Relaxed structures from a DFT study of gaseous TeOF4; name: tetrafluorooxotellurium

They can include metastable forms and fragments. An ion may have rearranged or come apart. Learned potentials proposed many of the starting structures.

The neutral form of TeOF4 (4 F, 1 O and 1 Te atoms, singlet), relaxed in ωB97X-D3(BJ):
6
pbc="F F F"
Te 0.013 0.093 -0.123
O 0.17 1.148 -1.51
F 1.772 -0.467 0.059
F -1.805 0.257 0.213
F -0.356 -1.702 -0.249
F 0.205 0.672 1.61

The cation of TeOF4 (4 F, 1 O and 1 Te atoms, charge +1, doublet), relaxed in ωB97X-D3(BJ):
6
pbc="F F F"
Te 0 0.002 0.002
O -0.066 -1.444 -1.205
F -0.788 0.016 1.616
F 1.504 -0.75 0.689
F 0.859 1.55 -0.307
F -1.509 0.625 -0.794

The anion of TeOF4 (4 F, 1 O and 1 Te atoms, charge -1, doublet), relaxed in ωB97X-D3(BJ):
6
pbc="F F F"
Te -0.006 -0.044 0.043
O 0.156 1.211 -1.186
F 1.859 -0.656 0.17
F -1.936 0.07 0.405
F -0.372 -1.603 -1.1
F 0.3 1.022 1.667
